Relaxed surfaces of TlLiCa2O4 (I4/mmm)

Miller indices refer to the conventional cell with roughly a = 4.7 Å, c = 9.4 Å. A slab's termination, or an adsorbate's site, needn't be the most stable one. Unless it was free, the lattice is the bulk crystal's, which may come from another functional.

A (100) slab (10 Ca, 5 Li, 20 O and 5 Tl atoms), relaxed in r2SCAN+rVV10 with the first 8 atoms held:
40
Lattice="4.6795 0 0 0 9.393 0 0 0 24.379" pbc="T T F"
Tl 0 0 12.19
O 2.34 0 12.19
O 0 2.265 12.19
Ca 2.34 2.348 12.19
Li 0 4.696 12.19
O 2.34 4.696 12.19
Ca 2.34 7.045 12.19
O 0 7.128 12.19
O 0 2.17 7.499
Ca 2.34 2.386 7.466
Ca 2.34 7.007 7.466
O 0 7.223 7.499
Tl 0 0 7.616
O 2.34 0 7.6
O 2.34 4.696 7.61
Li 0 4.696 7.811
Li 2.34 0 9.846
O 2.34 2.398 9.818
O 0 4.696 9.829
Tl 2.34 4.696 9.85
O 2.34 6.995 9.818
O 0 0 9.908
Ca 0 2.33 9.867
Ca 0 7.063 9.867
O 0 0 14.471
Li 2.34 0 14.533
Ca 0 2.33 14.512
O 0 4.696 14.55
Tl 2.34 4.696 14.529
Ca 0 7.063 14.512
O 2.34 2.398 14.561
O 2.34 6.995 14.561
Li 0 4.696 16.568
Tl 0 0 16.763
O 2.34 0 16.779
O 2.34 4.696 16.77
O 0 2.17 16.88
Ca 2.34 2.386 16.913
Ca 2.34 7.007 16.913
O 0 7.223 16.88

A (001) slab (6 Ca, 3 Li, 12 O and 3 Tl atoms), relaxed in r2SCAN+rVV10 with the first 8 atoms held:
24
Lattice="4.6795 0 0 0 4.6795 0 0 0 26.8441" pbc="T T F"
Li 0 0 12.206
O 2.34 0 12.206
O 0 2.34 12.206
Tl 2.34 2.34 12.206
O 2.34 2.34 14.472
O 0 0 14.638
Ca 2.34 0 14.555
Ca 0 2.34 14.555
Tl 0 0 7.428
O 2.34 0 7.513
O 0 2.34 7.513
Li 2.34 2.34 7.555
O 0 0 9.738
Ca 2.34 0 9.855
Ca 0 2.34 9.855
O 2.34 2.34 9.946
Tl 0 0 16.892
O 2.34 0 16.916
O 0 2.34 16.916
Li 2.34 2.34 17.104
O 0 0 19.181
Ca 2.34 0 19.196
Ca 0 2.34 19.196
O 2.34 2.34 19.246

A (100) slab (16 Ca, 8 Li, 32 O and 8 Tl atoms), relaxed in r2SCAN+rVV10 with the first 16 atoms held:
64
Lattice="4.6795 0 0 0 9.393 0 0 0 31.3983" pbc="T T F"
O 0 0 14.529
Li 2.34 0 14.529
Ca 0 2.348 14.529
O 2.34 2.431 14.529
O 0 4.696 14.529
Tl 2.34 4.696 14.529
Ca 0 7.045 14.529
O 2.34 6.962 14.529
Tl 0 0 16.869
O 2.34 0 16.869
O 0 2.265 16.869
Ca 2.34 2.348 16.869
Li 0 4.696 16.869
O 2.34 4.696 16.869
Ca 2.34 7.045 16.869
O 0 7.128 16.869
O 0 2.163 7.499
Ca 2.34 2.388 7.472
Ca 2.34 7.005 7.472
O 0 7.23 7.499
Tl 0 0 7.627
O 2.34 0 7.613
O 2.34 4.696 7.621
Li 0 4.696 7.816
Li 2.34 0 9.766
O 2.34 2.374 9.813
O 0 4.696 9.8
O 2.34 7.019 9.813
O 0 0 9.932
Ca 0 2.334 9.872
Tl 2.34 4.696 9.859
Ca 0 7.059 9.872
Tl 0 0 12.224
O 0 2.292 12.196
Ca 2.34 2.335 12.179
Li 0 4.696 12.236
O 2.34 4.696 12.162
O 0 7.101 12.196
Ca 2.34 7.058 12.179
O 2.34 0 12.314
O 0 4.696 19.084
O 0 0 19.237
Li 2.34 0 19.162
Ca 0 2.361 19.22
O 2.34 2.404 19.203
Tl 2.34 4.696 19.175
Ca 0 7.032 19.22
O 2.34 6.989 19.203
Tl 0 0 21.539
Ca 2.34 2.363 21.527
O 2.34 4.696 21.466
Ca 2.34 7.03 21.527
O 2.34 0 21.599
O 0 2.323 21.586
Li 0 4.696 21.632
O 0 7.07 21.586
Li 2.34 0 23.582
O 0 0 23.778
O 0 4.696 23.786
Tl 2.34 4.696 23.772
Ca 0 2.309 23.926
O 2.34 2.534 23.899
O 2.34 6.859 23.899
Ca 0 7.084 23.926
